Relaxed point defects in CaPd2O5 (P-1)

Each is one defect in a periodic cell, named by the atoms that it adds and removes. Nearby atoms may have rearranged, and its site needn't be the most stable one. Unless it was free, the lattice is the bulk crystal's, which may come from another functional.

One interstitial He atom (Ca2HeO10Pd4), relaxed in r2SCAN with the lattice free:
17
Lattice="-5.2008 -0.0082 0.0426 1.8593 -3.105 -5.3058 0.73 -4.4712 5.3484" pbc="T T T"
O -1.438 -3.063 -4.217
Ca -3.359 -3.144 -2.949
He -0.758 -4.6 -2.577
O -4.285 -1.707 -1.147
O 0.925 -4.547 -1.005
O -1.808 -3.042 -1.018
O -1.742 -5.975 -0.914
Pd -0.019 -6.071 0.043
Pd -0.025 -3.006 -0.04
Pd -2.629 -1.483 0.009
Pd -2.612 -4.555 0.115
O -0.919 -1.615 1.005
O -0.831 -4.512 1.095
O -3.546 -3.009 1.077
O 1.638 -5.855 1.208
Ca 0.716 -4.414 3.008
O -1.232 -4.482 4.244
